Relaxed structures from a DFT study of an adatom of Pd on free-standing monolayer 1T-HfS2

They can include metastable forms and reference structures, such as a clean host or a free molecule. Learned potentials proposed many of the starting structures, and made any amorphous part.

A slab (Hf36PdS72, charge +2), relaxed in HSE06:
109
Lattice="21.8967 0 0 -10.9484 18.9631 0 0 0 19" pbc="T T F"
S 1.816 1.058 7.633
S 16.435 1.056 7.636
S -0.003 4.205 7.637
S 3.688 4.239 7.626
S 14.56 4.238 7.625
S 18.253 4.205 7.636
S -1.823 7.367 7.642
S -3.649 10.532 7.636
S 0.003 10.532 7.637
S -5.477 13.697 7.634
S -1.823 13.697 7.632
S 1.83 13.697 7.637
S 9.124 13.653 7.627
S -7.305 16.862 7.638
S -3.65 16.861 7.634
S 0.004 16.861 7.636
S 3.659 16.862 7.642
S 7.307 16.867 7.637
S 10.942 16.865 7.633
S 5.476 1.069 7.651
S 9.125 1.068 7.651
S 12.774 1.068 7.652
S 20.072 1.056 7.683
S 7.302 4.224 7.673
S 10.947 4.224 7.673
S 1.837 7.37 7.655
S 5.483 7.374 7.675
S 9.124 7.376 7.689
S 12.766 7.374 7.673
S 16.412 7.369 7.653
S 3.661 10.53 7.654
S 7.306 10.531 7.675
S 10.943 10.531 7.673
S 14.588 10.53 7.651
S 5.487 13.69 7.655
S 12.762 13.689 7.651
Hf -1.823 3.213 9.03
Hf 1.925 3.219 8.986
Hf 16.324 3.22 8.984
Hf 9.125 15.69 8.986
Hf -10.902 18.939 9.025
Hf 7.257 18.939 9.03
Hf 5.517 3.158 9.115
Hf 9.125 3.164 9.101
Hf 12.732 3.158 9.115
Hf 7.307 6.327 9.127
Hf 10.942 6.327 9.126
Hf -3.656 6.353 9.075
Hf 0.009 6.353 9.077
Hf 3.668 6.361 9.118
Hf 14.581 6.361 9.115
Hf -5.469 9.497 9.07
Hf -1.824 9.494 9.067
Hf 1.821 9.497 9.072
Hf 5.477 9.482 9.103
Hf 9.125 9.474 9.127
Hf 12.773 9.482 9.101
Hf -7.283 12.64 9.069
Hf -3.643 12.646 9.066
Hf -0.004 12.647 9.067
Hf 3.636 12.64 9.072
Hf 7.276 12.609 9.118
Hf 10.974 12.609 9.115
Hf -9.1 15.782 9.072
Hf -5.463 15.798 9.064
Hf -1.823 15.798 9.066
Hf 1.816 15.799 9.067
Hf 5.453 15.782 9.077
Hf -7.267 18.956 9.072
Hf -3.638 18.954 9.069
Hf -0.009 18.954 9.07
Hf 3.62 18.956 9.075
S 3.625 2.117 10.492
S 7.302 2.093 10.532
S 10.948 2.094 10.532
S 14.625 2.119 10.492
S -1.824 5.248 10.504
S 1.821 5.241 10.494
S 16.428 5.241 10.492
S 5.468 5.264 10.54
S 9.125 5.26 10.55
S 12.781 5.265 10.538
S -3.646 8.426 10.508
S -0.003 8.426 10.51
S 3.638 8.439 10.535
S 10.958 8.434 10.55
S 14.611 8.439 10.532
S -5.469 11.593 10.505
S -1.824 11.589 10.501
S 1.821 11.593 10.508
S 5.461 11.596 10.535
S 9.126 11.599 10.54
S 12.789 11.596 10.532
S -7.299 14.755 10.506
S -3.65 14.751 10.499
S 0.002 14.752 10.501
S 3.652 14.756 10.51
S 7.322 14.769 10.494
S 10.929 14.769 10.492
S -9.139 17.921 10.499
S -5.478 17.91 10.506
S -1.824 17.906 10.505
S 1.83 17.911 10.508
S 5.493 17.922 10.504
S 0.059 2.137 10.563
S 18.187 2.144 10.569
S 7.292 8.434 10.551
S 9.129 17.846 10.563
Pd 20.064 1.06 11.375

A slab (Hf36PdS72, charge +1, net moment 1 μB), relaxed in HSE06:
109
Lattice="21.8967 0 0 -10.9484 18.9631 0 0 0 19" pbc="T T F"
S 9.124 1.049 7.646
S -0.018 4.202 7.643
S 3.659 4.212 7.619
S 7.295 4.201 7.635
S 10.956 4.202 7.637
S 14.591 4.212 7.624
S 18.266 4.201 7.647
S -1.825 7.372 7.624
S 1.825 7.371 7.616
S 5.475 7.364 7.612
S 9.126 7.36 7.615
S 12.776 7.363 7.618
S 16.422 7.37 7.623
S -3.648 10.542 7.615
S -0.003 10.542 7.612
S 3.648 10.538 7.605
S 7.299 10.526 7.6
S 10.951 10.527 7.603
S 14.6 10.538 7.611
S -5.474 13.709 7.629
S -1.826 13.706 7.627
S 1.824 13.709 7.624
S 5.474 13.708 7.62
S 9.125 13.672 7.594
S 12.775 13.709 7.626
S -3.655 16.859 7.645
S 0.004 16.86 7.643
S 1.784 1.033 7.697
S 5.46 1.05 7.66
S 16.463 1.034 7.695
S 12.787 1.051 7.66
S -7.311 16.868 7.663
S 3.661 16.869 7.659
S 7.298 16.892 7.67
S 10.95 16.894 7.675
S 20.074 1.037 7.753
Hf 1.882 3.2 9.016
Hf 16.366 3.199 9.019
Hf -5.471 9.493 9.041
Hf -1.824 9.492 9.047
Hf 1.823 9.493 9.035
Hf 5.476 9.48 9.032
Hf 9.124 9.473 9.039
Hf 12.772 9.48 9.038
Hf -7.292 12.639 9.048
Hf 3.643 12.639 9.041
Hf 7.286 12.617 9.046
Hf 10.961 12.617 9.05
Hf 9.123 15.727 9.004
Hf 3.657 -0.001 9.106
Hf -1.822 3.2 9.095
Hf 5.498 3.157 9.091
Hf 9.124 3.161 9.069
Hf 12.75 3.156 9.095
Hf -3.655 6.343 9.062
Hf 0.007 6.345 9.058
Hf 3.657 6.348 9.065
Hf 7.303 6.323 9.057
Hf 10.946 6.322 9.061
Hf 14.591 6.348 9.073
Hf -3.647 12.647 9.056
Hf -0.002 12.647 9.053
Hf -5.474 15.802 9.079
Hf -1.825 15.801 9.073
Hf 1.824 15.801 9.074
Hf 5.468 15.783 9.082
Hf 12.778 15.783 9.088
Hf -3.647 18.955 9.077
Hf -0.002 18.955 9.077
Hf 3.643 18.961 9.104
Hf 7.294 18.937 9.161
Hf 10.953 18.94 9.167
S 3.636 2.13 10.508
S 7.303 2.107 10.514
S 10.945 2.106 10.516
S 14.613 2.127 10.51
S -1.823 5.287 10.512
S 1.833 5.276 10.481
S 5.474 5.277 10.494
S 9.123 5.271 10.494
S 12.774 5.276 10.499
S 16.418 5.272 10.486
S -3.65 8.437 10.486
S 0.003 8.437 10.483
S 3.649 8.44 10.479
S 7.297 8.432 10.475
S 10.949 8.432 10.478
S 14.599 8.44 10.485
S -5.475 11.587 10.484
S -1.824 11.589 10.486
S 1.827 11.586 10.479
S 5.471 11.579 10.474
S 9.123 11.577 10.47
S 12.775 11.579 10.479
S -7.299 14.735 10.507
S -3.649 14.744 10.503
S 0.001 14.744 10.5
S 3.65 14.734 10.502
S 7.308 14.717 10.48
S 10.936 14.719 10.483
S -5.472 17.907 10.523
S -1.824 17.907 10.511
S 1.824 17.906 10.521
S 0.058 2.191 10.591
S 18.198 2.181 10.592
S 9.119 17.735 10.608
S -9.12 17.895 10.559
S 5.471 17.892 10.555
Pd 20.077 1.027 11.406

A slab (Hf36PdS72, charge +1, net moment 1 μB), relaxed in HSE06:
109
Lattice="21.8967 0 0 -10.9484 18.9631 0 0 0 19" pbc="T T F"
S 1.84 1.059 7.431
S 5.508 1.077 7.477
S 9.13 1.064 7.506
S 12.767 1.066 7.509
S 16.402 1.073 7.497
S 20.048 1.071 7.454
S -0.014 4.189 7.507
S 3.689 4.225 7.47
S 7.318 4.221 7.509
S 10.956 4.221 7.527
S 14.597 4.219 7.534
S 18.227 4.214 7.516
S -1.836 7.363 7.507
S 1.822 7.366 7.485
S 5.488 7.372 7.494
S 9.136 7.374 7.52
S 12.777 7.375 7.538
S 16.416 7.369 7.53
S -3.662 10.53 7.509
S -0.01 10.529 7.486
S 3.65 10.527 7.48
S 7.309 10.524 7.496
S 10.955 10.531 7.527
S 14.592 10.533 7.529
S -5.488 13.695 7.513
S -1.836 13.694 7.492
S 1.816 13.693 7.479
S 5.473 13.688 7.474
S 9.132 13.671 7.489
S 12.767 13.68 7.514
S 10.954 16.829 7.452
S -7.323 16.857 7.513
S -3.658 16.858 7.498
S -0.008 16.862 7.492
S 3.639 16.862 7.481
S 7.296 16.857 7.469
Hf 10.932 18.953 8.752
Hf 3.705 0.035 8.861
Hf 10.95 -0.001 8.935
Hf 1.884 3.191 8.854
Hf 5.51 3.181 8.942
Hf 20.021 3.185 8.917
Hf 0.004 6.328 8.925
Hf 3.66 6.342 8.92
Hf 7.309 6.329 8.946
Hf -1.825 9.484 8.928
Hf 1.822 9.485 8.911
Hf 5.474 9.484 8.92
Hf -3.648 12.642 8.932
Hf -0.004 12.64 8.917
Hf 3.64 12.638 8.905
Hf 7.285 12.63 8.917
Hf 12.77 15.747 8.917
Hf -5.467 15.803 8.938
Hf -1.824 15.798 8.923
Hf 1.816 15.797 8.912
Hf 5.455 15.792 8.9
Hf 9.1 15.768 8.885
Hf -3.625 18.961 8.934
Hf 3.632 18.957 8.928
Hf 7.257 18.96 8.892
Hf 9.136 3.165 8.954
Hf 12.767 3.162 8.963
Hf 16.396 3.163 8.971
Hf -3.658 6.337 8.96
Hf 10.951 6.322 8.97
Hf 14.592 6.323 8.976
Hf -5.476 9.481 8.956
Hf 9.122 9.475 8.952
Hf 12.772 9.475 8.973
Hf -7.289 12.627 8.961
Hf 10.938 12.618 8.962
S 0.043 2.116 10.342
S 3.643 2.106 10.329
S 1.837 5.251 10.334
S 1.823 11.586 10.345
S 5.465 11.591 10.35
S 3.648 14.746 10.341
S 7.293 14.752 10.336
S -9.097 17.944 10.345
S -5.485 17.929 10.346
S 5.475 17.9 10.342
S 9.098 17.894 10.318
S 7.299 2.104 10.375
S 10.947 2.097 10.386
S 14.596 2.09 10.388
S 18.26 2.083 10.363
S -1.816 5.252 10.368
S 5.47 5.273 10.367
S 9.119 5.268 10.39
S 12.772 5.263 10.403
S 16.428 5.263 10.399
S -3.64 8.431 10.384
S 0.005 8.422 10.356
S 3.645 8.43 10.352
S 7.288 8.433 10.374
S 10.941 8.432 10.398
S 14.603 8.432 10.402
S -5.468 11.594 10.386
S -1.822 11.588 10.36
S 9.107 11.595 10.377
S 12.769 11.596 10.395
S -0.002 14.745 10.352
S -7.312 14.763 10.372
S -3.653 14.753 10.365
S 10.931 14.771 10.358
S -1.826 17.903 10.366
S 1.823 17.897 10.361
Pd 0.117 0.077 11.569

A slab (Hf36PdS72), relaxed in HSE06:
109
Lattice="21.8967 0 0 -10.9484 18.9631 0 0 0 19" pbc="T T F"
S 9.124 7.375 7.639
S 5.455 1.037 7.702
S 9.124 1.038 7.677
S 12.793 1.037 7.702
S 3.638 4.208 7.685
S 7.293 4.204 7.655
S 10.955 4.204 7.655
S 14.61 4.208 7.686
S -1.825 7.359 7.738
S 1.801 7.366 7.702
S 5.462 7.374 7.655
S 12.785 7.375 7.655
S 16.446 7.366 7.702
S -3.64 10.534 7.702
S -0.009 10.534 7.702
S 3.636 10.543 7.677
S 7.294 10.546 7.656
S 10.954 10.546 7.656
S 14.612 10.543 7.677
S -5.471 13.704 7.703
S -1.825 13.696 7.701
S 1.821 13.704 7.702
S 5.47 13.721 7.704
S 9.124 13.709 7.688
S 12.777 13.721 7.704
S -3.655 16.849 7.702
S 0.006 16.849 7.702
S -7.312 16.864 7.74
S 3.663 16.864 7.74
S 1.776 1.022 7.788
S 16.472 1.022 7.789
S -0.051 4.188 7.787
S 18.299 4.187 7.788
S 7.296 16.914 7.79
S 10.951 16.914 7.791
S 20.072 1.053 7.876
Hf 10.948 -0.002 9.122
Hf 1.84 3.169 9.124
Hf 5.481 3.158 9.114
Hf 9.124 3.162 9.085
Hf 12.768 3.158 9.114
Hf 16.409 3.168 9.127
Hf 3.65 6.327 9.114
Hf 7.3 6.322 9.074
Hf 10.948 6.322 9.074
Hf 14.597 6.327 9.114
Hf -5.473 9.483 9.122
Hf -1.825 9.479 9.148
Hf 1.823 9.484 9.122
Hf 5.475 9.481 9.086
Hf 9.124 9.481 9.075
Hf 12.773 9.481 9.086
Hf -7.296 12.643 9.124
Hf -3.648 12.643 9.135
Hf -0.001 12.643 9.135
Hf 3.647 12.643 9.123
Hf 7.293 12.638 9.116
Hf 10.954 12.637 9.117
Hf -5.477 15.804 9.149
Hf -1.825 15.802 9.135
Hf 1.827 15.804 9.149
Hf 9.124 15.784 9.128
Hf -3.649 18.961 9.122
Hf 3.65 0.006 9.177
Hf 14.597 0.006 9.176
Hf 0.006 6.319 9.175
Hf 18.242 6.318 9.175
Hf 5.479 15.8 9.179
Hf 12.768 15.799 9.178
Hf 18.257 0.005 9.334
Hf 21.888 0.006 9.336
Hf 20.073 3.15 9.333
S 7.312 2.116 10.539
S 10.936 2.116 10.539
S 5.49 5.277 10.529
S 9.124 5.274 10.51
S 12.757 5.277 10.529
S 3.664 8.435 10.539
S 7.304 8.425 10.51
S 10.943 8.425 10.51
S 14.584 8.434 10.539
S 5.475 11.573 10.54
S 9.124 11.57 10.53
S 12.772 11.573 10.541
S 3.684 2.128 10.575
S 14.563 2.127 10.576
S 1.859 5.288 10.575
S 16.388 5.288 10.576
S -3.659 8.444 10.582
S 0.01 8.444 10.582
S -5.478 11.586 10.56
S -1.825 11.593 10.572
S 1.828 11.586 10.56
S -7.289 14.732 10.584
S -3.645 14.746 10.572
S -0.004 14.747 10.572
S 3.64 14.732 10.583
S 7.299 14.709 10.578
S 10.949 14.709 10.578
S -5.454 17.911 10.583
S -1.825 17.914 10.56
S 1.806 17.911 10.582
S 0.147 2.193 10.718
S 18.102 2.191 10.72
S -1.825 5.311 10.659
S 9.122 17.741 10.721
S -9.086 17.889 10.661
S 5.437 17.889 10.661
Pd 20.076 1.054 11.361

A slab (Hf36PdS72, charge -1, net moment 1 μB), relaxed in r2SCAN+rVV10:
109
Lattice="21.7999 0 0 -10.8999 18.8793 0 0 0 19" pbc="T T F"
S 5.43 1.034 7.724
S 9.084 1.034 7.704
S 12.737 1.033 7.725
S 3.619 4.189 7.719
S 7.26 4.185 7.681
S 10.907 4.184 7.681
S 14.549 4.188 7.72
S 1.792 7.334 7.727
S 5.437 7.343 7.682
S 9.084 7.342 7.654
S 12.731 7.343 7.682
S 16.375 7.333 7.727
S -3.624 10.487 7.732
S -0.008 10.487 7.732
S 3.619 10.497 7.706
S 7.26 10.5 7.681
S 10.907 10.5 7.681
S 14.548 10.497 7.705
S -5.446 13.644 7.73
S -1.816 13.635 7.723
S 1.814 13.644 7.731
S 5.445 13.661 7.725
S 9.083 13.652 7.717
S 12.722 13.661 7.724
S -3.639 16.775 7.729
S 0.006 16.775 7.729
S 1.773 1.023 7.817
S 16.395 1.023 7.819
S -0.046 4.172 7.82
S 18.213 4.172 7.821
S -1.816 7.327 7.773
S -7.279 16.79 7.768
S 3.647 16.79 7.77
S 7.265 16.835 7.818
S 10.902 16.835 7.817
S 19.983 1.051 7.894
Hf 5.454 3.147 9.148
Hf 9.084 3.15 9.116
Hf 12.714 3.147 9.147
Hf 3.635 6.297 9.149
Hf 7.267 6.294 9.102
Hf 10.9 6.294 9.102
Hf 14.532 6.296 9.149
Hf 5.452 9.439 9.117
Hf 9.084 9.44 9.101
Hf 12.716 9.439 9.117
Hf 7.264 12.584 9.147
Hf 10.903 12.583 9.147
Hf 3.636 0.006 9.212
Hf 7.267 0.002 9.156
Hf 10.9 0.002 9.156
Hf 14.531 0.007 9.214
Hf 1.828 3.153 9.174
Hf 16.341 3.152 9.176
Hf 0.007 6.294 9.216
Hf 18.16 6.294 9.216
Hf -5.451 9.44 9.159
Hf -1.816 9.438 9.182
Hf 1.818 9.44 9.159
Hf -7.266 12.586 9.156
Hf -3.633 12.587 9.166
Hf 0.001 12.587 9.167
Hf 3.634 12.587 9.157
Hf -5.451 15.734 9.18
Hf -1.816 15.734 9.165
Hf 1.819 15.735 9.18
Hf 5.454 15.729 9.213
Hf 9.084 15.719 9.172
Hf 12.714 15.728 9.21
Hf -0.001 0.002 9.355
Hf 18.17 0.002 9.355
Hf -1.816 3.146 9.356
S 9.084 5.251 10.543
S 7.273 8.388 10.544
S 10.894 8.388 10.543
S 3.673 2.116 10.618
S 7.282 2.108 10.576
S 10.885 2.108 10.576
S 14.494 2.116 10.619
S 1.852 5.269 10.62
S 5.469 5.255 10.575
S 12.698 5.255 10.575
S 16.315 5.27 10.621
S -3.642 8.411 10.624
S 0.01 8.411 10.624
S 3.65 8.4 10.578
S 14.517 8.4 10.578
S -5.453 11.537 10.604
S -1.816 11.544 10.61
S 1.821 11.537 10.605
S 5.452 11.521 10.577
S 9.084 11.517 10.573
S 12.715 11.521 10.576
S 7.263 14.642 10.617
S 10.904 14.642 10.617
S -7.255 14.668 10.62
S -3.628 14.682 10.608
S -0.004 14.683 10.608
S 3.622 14.668 10.621
S -5.429 17.83 10.62
S -1.816 17.835 10.602
S 1.796 17.83 10.621
S -1.816 5.286 10.709
S -9.047 17.81 10.705
S 5.415 17.81 10.707
S 0.155 2.187 10.767
S 18.013 2.187 10.768
S 9.084 17.653 10.765
Pd 19.984 1.049 11.346

A slab (Hf36PdS72, charge -2), relaxed in r2SCAN+rVV10:
109
Lattice="21.7999 0 0 -10.8999 18.8793 0 0 0 19" pbc="T T F"
S 5.432 1.03 7.742
S 9.083 1.032 7.727
S 12.737 1.031 7.737
S 3.62 4.186 7.739
S 7.262 4.182 7.7
S 10.906 4.183 7.698
S 14.551 4.187 7.736
S 1.793 7.334 7.738
S 5.438 7.343 7.698
S 9.085 7.342 7.663
S 12.732 7.344 7.699
S 16.377 7.335 7.738
S 3.62 10.497 7.722
S 7.261 10.499 7.697
S 10.91 10.501 7.699
S 14.549 10.498 7.727
S -1.816 13.636 7.744
S 5.446 13.661 7.736
S 9.087 13.653 7.738
S 12.725 13.662 7.742
S 1.778 1.022 7.841
S 16.395 1.023 7.837
S -0.041 4.172 7.837
S 18.212 4.171 7.838
S -1.815 7.328 7.791
S -3.623 10.488 7.753
S -0.008 10.488 7.752
S -5.445 13.645 7.757
S 1.814 13.644 7.751
S -7.277 16.789 7.798
S -3.638 16.775 7.757
S 0.006 16.774 7.752
S 3.647 16.789 7.789
S 7.268 16.832 7.836
S 10.905 16.831 7.841
S 19.986 1.048 7.906
Hf 9.085 3.149 9.136
Hf 7.268 6.292 9.119
Hf 10.901 6.294 9.118
Hf 5.454 9.438 9.133
Hf 9.085 9.441 9.118
Hf 12.716 9.438 9.136
Hf 3.637 0.006 9.241
Hf 7.267 0.004 9.184
Hf 10.902 0.004 9.181
Hf 14.533 0.008 9.233
Hf 5.453 3.147 9.17
Hf 12.717 3.148 9.164
Hf 16.345 3.15 9.199
Hf 1.826 3.151 9.201
Hf 0.008 6.293 9.235
Hf 3.636 6.293 9.166
Hf 14.533 6.293 9.165
Hf 18.161 6.292 9.235
Hf -1.815 9.437 9.202
Hf 1.821 9.437 9.179
Hf 16.349 9.438 9.182
Hf -7.268 12.586 9.184
Hf -3.633 12.585 9.193
Hf 0.004 12.585 9.19
Hf 3.639 12.586 9.177
Hf 7.268 12.585 9.164
Hf 10.902 12.584 9.169
Hf -5.449 15.733 9.21
Hf -1.814 15.735 9.193
Hf 1.821 15.734 9.201
Hf 5.456 15.73 9.233
Hf 9.085 15.722 9.2
Hf 12.715 15.728 9.24
Hf 0.003 -0.001 9.376
Hf 18.17 -0.001 9.372
Hf -1.813 3.147 9.372
S 3.674 2.116 10.645
S 7.285 2.11 10.602
S 10.887 2.11 10.599
S 14.496 2.115 10.639
S 1.854 5.271 10.641
S 5.471 5.257 10.602
S 9.085 5.252 10.562
S 12.7 5.255 10.6
S 16.317 5.27 10.64
S -3.64 8.409 10.644
S 0.011 8.41 10.645
S 3.654 8.399 10.597
S 7.274 8.388 10.561
S 10.895 8.387 10.562
S 14.517 8.398 10.6
S -5.452 11.534 10.635
S -1.814 11.541 10.634
S 1.824 11.535 10.631
S 5.454 11.518 10.596
S 9.084 11.515 10.6
S 12.715 11.517 10.601
S 7.263 14.64 10.639
S 10.905 14.641 10.644
S -3.626 14.681 10.638
S 0 14.681 10.634
S 3.624 14.666 10.643
S -1.813 17.835 10.635
S 1.799 17.828 10.643
S -1.814 5.286 10.736
S -7.253 14.666 10.65
S -9.046 17.81 10.743
S -5.427 17.829 10.65
S 5.416 17.809 10.735
S 0.161 2.19 10.793
S 18.01 2.189 10.794
S 9.084 17.646 10.793
Pd 19.986 1.048 11.337

A slab (Hf36PdS72, charge -2, net moment 2 μB), relaxed in r2SCAN+rVV10:
109
Lattice="21.7999 0 0 -10.8999 18.8793 0 0 0 19" pbc="T T F"
S 5.431 1.033 7.729
S 9.084 1.035 7.71
S 12.735 1.034 7.729
S 3.621 4.19 7.717
S 7.262 4.187 7.687
S 10.905 4.187 7.685
S 14.547 4.19 7.722
S 1.793 7.334 7.731
S 5.439 7.343 7.69
S 9.084 7.343 7.667
S 12.73 7.344 7.692
S 16.373 7.334 7.732
S -3.625 10.489 7.733
S -0.008 10.489 7.728
S 3.621 10.497 7.71
S 7.261 10.499 7.686
S 10.907 10.5 7.69
S 14.547 10.497 7.708
S -5.446 13.643 7.736
S -1.817 13.635 7.73
S 1.814 13.643 7.735
S 5.445 13.658 7.73
S 9.084 13.65 7.724
S 12.721 13.659 7.732
S -3.638 16.775 7.727
S 0.005 16.776 7.732
S 1.775 1.025 7.817
S 16.395 1.026 7.818
S -0.043 4.174 7.816
S 18.211 4.174 7.815
S -1.816 7.328 7.774
S -7.278 16.79 7.77
S 3.645 16.79 7.765
S 7.267 16.833 7.817
S 10.903 16.832 7.814
S 19.983 1.049 7.89
Hf 9.082 3.148 9.127
Hf 7.267 6.294 9.115
Hf 10.9 6.294 9.115
Hf 5.449 9.438 9.128
Hf 9.083 9.441 9.115
Hf 12.719 9.441 9.128
Hf 3.64 0.008 9.216
Hf 7.268 0.002 9.163
Hf 10.9 0.002 9.163
Hf 14.53 0.006 9.214
Hf 5.454 3.148 9.154
Hf 12.713 3.148 9.154
Hf 1.829 3.155 9.18
Hf 16.339 3.155 9.179
Hf -3.637 6.297 9.218
Hf 0.008 6.296 9.218
Hf 3.635 6.297 9.154
Hf 14.533 6.299 9.156
Hf -5.447 9.442 9.166
Hf -1.814 9.44 9.186
Hf 1.817 9.442 9.164
Hf -7.263 12.589 9.165
Hf -3.631 12.588 9.174
Hf 0.001 12.587 9.174
Hf 3.633 12.587 9.164
Hf 7.264 12.583 9.155
Hf 10.905 12.584 9.157
Hf -9.081 15.73 9.215
Hf -5.448 15.735 9.186
Hf -1.816 15.735 9.173
Hf 1.816 15.734 9.185
Hf 5.452 15.73 9.214
Hf 9.085 15.719 9.178
Hf 0.003 0.004 9.349
Hf 18.169 0.004 9.35
Hf -1.813 3.15 9.349
S 3.675 2.116 10.626
S 7.282 2.108 10.592
S 10.888 2.109 10.588
S 14.496 2.115 10.627
S 1.853 5.273 10.626
S 5.469 5.257 10.583
S 9.085 5.253 10.557
S 12.702 5.256 10.584
S 16.319 5.271 10.625
S -3.639 8.412 10.637
S 0.011 8.411 10.632
S 3.65 8.401 10.593
S 7.273 8.39 10.558
S 10.897 8.39 10.561
S 14.521 8.4 10.59
S -5.45 11.539 10.611
S -1.815 11.546 10.617
S 1.822 11.539 10.61
S 5.453 11.524 10.587
S 9.085 11.521 10.584
S 12.717 11.524 10.588
S 7.263 14.646 10.627
S 10.907 14.646 10.625
S -7.252 14.671 10.635
S -3.626 14.684 10.619
S -0.002 14.684 10.624
S 3.624 14.67 10.629
S -5.428 17.833 10.628
S -1.814 17.837 10.609
S 1.799 17.833 10.626
S -1.814 5.286 10.709
S -9.046 17.814 10.708
S 5.416 17.813 10.706
S 0.16 2.191 10.775
S 18.012 2.19 10.77
S 9.085 17.655 10.766
Pd 19.985 1.054 11.333

A slab (Hf36PdS72, charge +2, net moment 2 μB), relaxed in HSE06:
109
Lattice="21.8967 0 0 -10.9484 18.9631 0 0 0 19" pbc="T T F"
S 1.887 1.09 7.445
S 20.012 1.09 7.448
S 10.949 16.787 7.449
S 5.528 1.097 7.59
S 16.369 1.095 7.59
S 0.001 4.191 7.589
S 3.714 4.241 7.591
S 18.186 4.239 7.588
S -1.835 7.369 7.612
S 1.839 7.37 7.616
S -3.661 10.528 7.622
S 0.003 10.533 7.61
S 3.665 10.529 7.631
S 14.584 10.517 7.65
S 9.132 13.629 7.591
S 12.764 13.63 7.587
S -5.484 13.69 7.61
S -1.825 13.699 7.609
S 1.83 13.698 7.613
S 5.487 13.689 7.619
S -7.319 16.869 7.588
S -3.647 16.871 7.613
S 0.002 16.872 7.628
S 3.65 16.87 7.617
S 7.32 16.869 7.594
S 9.133 1.076 7.656
S 12.766 1.075 7.656
S 7.324 4.23 7.672
S 10.949 4.226 7.693
S 14.573 4.228 7.668
S 5.497 7.373 7.659
S 9.133 7.37 7.694
S 12.763 7.369 7.69
S 16.401 7.371 7.65
S 7.313 10.518 7.658
S 10.948 10.507 7.669
Hf 0.001 0.001 8.61
Hf 3.736 0.049 8.927
Hf 18.16 0.051 8.93
Hf 1.91 3.211 8.928
Hf 19.987 3.213 8.929
Hf 9.123 15.702 8.931
Hf 12.776 15.703 8.929
Hf 0.001 6.338 9.026
Hf -1.82 9.491 9.039
Hf 1.823 9.491 9.045
Hf -3.639 12.642 9.037
Hf 0.001 12.643 9.043
Hf 3.642 12.642 9.047
Hf -5.459 15.796 9.023
Hf -1.818 15.797 9.042
Hf 1.82 15.797 9.045
Hf 5.462 15.796 9.03
Hf 10.949 0 9.08
Hf 5.525 3.19 9.092
Hf 9.139 3.168 9.123
Hf 12.759 3.168 9.122
Hf 16.372 3.192 9.089
Hf 7.313 6.331 9.125
Hf 10.949 6.322 9.144
Hf 14.586 6.331 9.119
Hf -3.662 6.356 9.064
Hf 3.663 6.355 9.071
Hf -5.472 9.483 9.073
Hf 5.474 9.482 9.084
Hf 9.123 9.465 9.123
Hf 12.776 9.466 9.119
Hf -7.275 12.614 9.063
Hf 7.278 12.614 9.073
Hf 10.95 12.583 9.09
Hf -3.613 18.959 9.068
Hf 3.614 18.959 9.071
S 0.001 2.043 10.351
S 3.613 2.086 10.422
S 18.283 2.089 10.422
S -1.818 5.22 10.44
S 1.816 5.218 10.442
S -7.336 14.779 10.439
S 7.34 14.782 10.445
S 10.951 14.79 10.422
S -9.18 17.944 10.351
S -5.52 17.927 10.439
S 5.522 17.93 10.444
S 9.182 17.944 10.352
S 7.287 2.092 10.524
S 10.95 2.09 10.544
S 14.612 2.094 10.523
S 5.455 5.264 10.526
S 16.443 5.266 10.52
S -3.634 8.43 10.497
S -0.001 8.411 10.472
S 3.634 8.429 10.505
S 7.285 8.438 10.546
S 14.616 8.439 10.539
S -5.465 11.602 10.496
S -1.824 11.59 10.474
S 1.823 11.59 10.48
S 5.467 11.603 10.506
S 9.12 11.608 10.525
S 12.783 11.607 10.52
S 0 14.748 10.478
S -3.665 14.757 10.469
S 3.666 14.76 10.476
S -1.832 17.896 10.501
S 1.833 17.897 10.503
S 9.118 5.264 10.565
S 12.783 5.265 10.562
S 10.951 8.438 10.563
Pd 0.002 0.003 11.555
